Relaxed crystal structures

SnWO4 (Pnna), relaxed in r2SCAN:
{"group": "Pnna", "cell": {"a": 5.629, "b": 11.713, "c": 5.018}, "sites": [["Sn", "4c", 0.25, 0, 0.2132], ["W", "4d", 0.6616, 0.25, 0.25], ["O", "8e", 0.0965, 0.1049, 0.8988], ["O", "8e", 0.1311, 0.7036, 0.999]]}
